Relaxed point defects in CuAlMg7Be15Zn8Te32 (P-42m)

Each is one defect in a periodic cell, named by the atoms that it adds and removes. Nearby atoms may have rearranged, and its site needn't be the most stable one. Unless it was free, the lattice is the bulk crystal's, which may come from another functional.

Li in place of one Be atom (AlBe14CuLiMg7Te32Zn8, charge +1), relaxed in r2SCAN:
64
Lattice="0 0 11.9396 11.9518 0 0 0 11.9518 0" pbc="T T T"
Be 9.035 2.961 0.037
Be 2.961 9.035 0.036
Te 7.574 7.574 1.277
Te 7.672 1.543 1.504
Te 10.486 4.286 1.506
Te 1.545 7.672 1.505
Te 10.427 10.427 1.488
Te 4.286 10.486 1.506
Te 3.894 3.895 1.692
Te 1.875 1.875 1.945
Be 9.038 0 2.848
Be 0.001 9.038 2.849
Zn 9.075 6.032 2.85
Zn 6.032 9.075 2.85
Zn 5.904 2.751 3.035
Zn 2.752 5.904 3.036
Be 11.945 3.088 3.086
Be 3.088 11.944 3.085
Te 10.507 1.464 4.184
Te 1.463 10.508 4.184
Te 7.398 4.539 4.313
Te 4.54 7.398 4.313
Te 10.656 7.498 4.373
Te 7.497 10.656 4.373
Te 4.575 1.177 4.636
Te 1.177 4.575 4.636
Mg 8.984 2.935 5.912
Al 5.977 5.976 5.948
Mg 2.935 8.985 5.911
Mg 0.007 0.008 5.989
Mg 2.906 2.906 6.005
Mg 9.042 9.043 5.953
Be 11.837 6.074 6.052
Be 6.074 11.838 6.053
Te 7.516 1.258 7.505
Te 4.533 4.534 7.525
Te 10.546 4.531 7.488
Te 7.432 7.433 7.521
Te 1.258 7.517 7.505
Te 4.531 10.547 7.487
Te 1.448 1.448 7.773
Te 10.495 10.495 7.756
Be 9.04 0.04 9.048
Zn 6.044 2.876 8.982
Be 11.871 3.003 8.967
Zn 2.876 6.045 8.98
Be 0.04 9.04 9.048
Be 3.003 11.872 8.967
Zn 9.022 5.942 9.072
Zn 5.941 9.023 9.072
Te 4.424 1.354 10.276
Te 1.352 4.426 10.274
Te 10.392 1.608 10.417
Te 10.438 7.705 10.424
Te 1.608 10.392 10.416
Te 7.704 10.439 10.424
Te 7.467 4.442 10.645
Te 4.441 7.467 10.644
Li 2.662 2.666 11.506
Be 6.343 6.344 11.582
Cu 11.664 11.664 11.57
Mg 11.944 6.029 11.926
Be 9.072 9.072 11.899
Mg 6.028 11.944 11.925

Li in place of one Be atom (Al2Be29Cu2LiMg14Te64Zn16, charge -1), relaxed in r2SCAN:
128
Lattice="0 11.9518 -11.9396 11.9518 0 -11.9396 -11.9518 0 -11.9396" pbc="T T T"
Te 1.367 10.381 -31.566
Mg -2.906 9.033 -29.895
Mg -0.009 11.929 -29.864
Mg 2.901 9.044 -29.815
Te 1.26 7.457 -28.282
Te 4.508 10.684 -28.28
Te -1.484 10.494 -28.07
Zn -2.906 5.932 -26.764
Zn 2.896 6.046 -26.778
Be 0.013 9.034 -26.762
Zn 5.923 9.052 -26.76
Be 2.926 11.935 -26.763
Be -0.018 2.931 -26.748
Zn -6.027 9.045 -26.749
Be -9.033 11.934 -26.731
Te 1.521 4.313 -25.398
Te -1.526 7.691 -25.372
Te -4.277 10.436 -25.363
Te 1.545 10.411 -25.389
Te 7.691 10.421 -25.357
Te 4.461 7.491 -25.191
Be 2.882 2.978 -23.867
Mg -0.008 5.981 -23.891
Be 5.97 5.97 -23.873
Be -2.943 9.017 -23.862
Be 2.93 9.018 -23.902
Mg -6.006 11.925 -23.864
Cu -0.004 11.949 -23.889
Mg 5.979 11.951 -23.892
Be 9.018 9.009 -23.846
Te 4.468 4.461 -22.56
Te -4.453 7.476 -22.577
Te 7.485 7.484 -22.562
Te 1.449 1.663 -22.461
Te -1.548 4.304 -22.406
Te 1.51 7.686 -22.397
Te -7.643 10.343 -22.446
Te -1.545 10.41 -22.381
Te 4.264 10.444 -22.4
Te 10.411 10.396 -22.376
Be -0.003 2.963 -21.055
Li 2.937 0.088 -20.954
Zn 2.903 5.921 -21.011
Zn -2.918 6.031 -21.015
Zn -5.919 9.042 -21.04
Be -0.025 9.027 -21
Zn 6.019 9.047 -21.008
Be -2.933 11.928 -20.997
Be 9.04 11.93 -21.004
Te -1.457 1.474 -19.701
Te 1.462 10.488 -19.68
Te -4.513 4.511 -19.471
Te 1.271 4.507 -19.483
Te 7.457 4.535 -19.466
Te -7.434 7.442 -19.47
Te -1.283 7.446 -19.477
Te 4.511 7.44 -19.472
Te 10.644 7.403 -19.479
Te -4.5 10.669 -19.476
Te 7.447 10.673 -19.48
Te 4.655 1.36 -19.342
Mg 2.932 2.922 -17.954
Be 6.037 0.033 -17.861
Mg -2.911 2.902 -17.883
Al -5.983 5.973 -17.916
Be 0.005 5.973 -17.913
Al 5.978 5.98 -17.908
Be 11.947 5.971 -17.906
Mg -2.921 9.035 -17.947
Mg 2.918 9.034 -17.866
Be 5.977 11.948 -17.905
Te -4.503 1.273 -16.336
Te 7.502 1.265 -16.294
Te -7.433 4.517 -16.339
Te -1.27 4.491 -16.341
Te 4.52 4.525 -16.34
Te 10.678 4.494 -16.34
Te -4.519 7.428 -16.339
Te 1.269 7.449 -16.337
Te 7.436 7.445 -16.345
Te 4.494 10.682 -16.332
Te 1.463 1.463 -16.151
Te -1.461 10.478 -16.124
Be -2.936 0.011 -14.809
Be 9.046 0.02 -14.789
Zn -5.949 2.887 -14.803
Be -0.016 2.909 -14.817
Zn 6.026 2.902 -14.827
Zn -2.909 5.916 -14.817
Zn 2.908 6.01 -14.825
Be 0.029 9.024 -14.799
Te -7.701 1.528 -13.401
Te -1.549 1.538 -13.448
Te 4.269 1.522 -13.426
Te 10.409 1.551 -13.442
Te 1.518 4.26 -13.428
Te -1.524 7.671 -13.421
Te 1.549 10.399 -13.427
Te 7.49 4.459 -13.259
Te 4.461 7.461 -13.27
Te -4.466 4.45 -13.244
Be -2.94 2.915 -11.955
Be 9.016 2.939 -11.964
Be 2.966 8.983 -11.966
Cu 11.944 0.011 -11.944
Be 2.94 2.938 -11.917
Mg 0.003 5.965 -11.938
Be 5.981 5.971 -11.949
Te 4.464 4.465 -10.622
Te -4.277 1.505 -10.458
Te 7.687 1.507 -10.464
Te -1.516 4.252 -10.46
Te 1.504 7.675 -10.457
Te 1.544 1.543 -10.44
Be 2.923 0.022 -9.057
Be 0.021 2.923 -9.055
Zn 5.938 2.903 -9.076
Zn 2.903 5.947 -9.067
Zn -2.91 6.008 -9.07
Zn -6.003 2.912 -9.034
Be -0.05 8.987 -9.026
Te -1.466 1.463 -7.742
Te 4.507 1.279 -7.54
Te 1.282 4.502 -7.538
Mg -0.007 0 -5.96
Mg 2.917 2.918 -6.001
Mg -2.923 2.916 -5.93
Te 1.464 1.464 -4.193
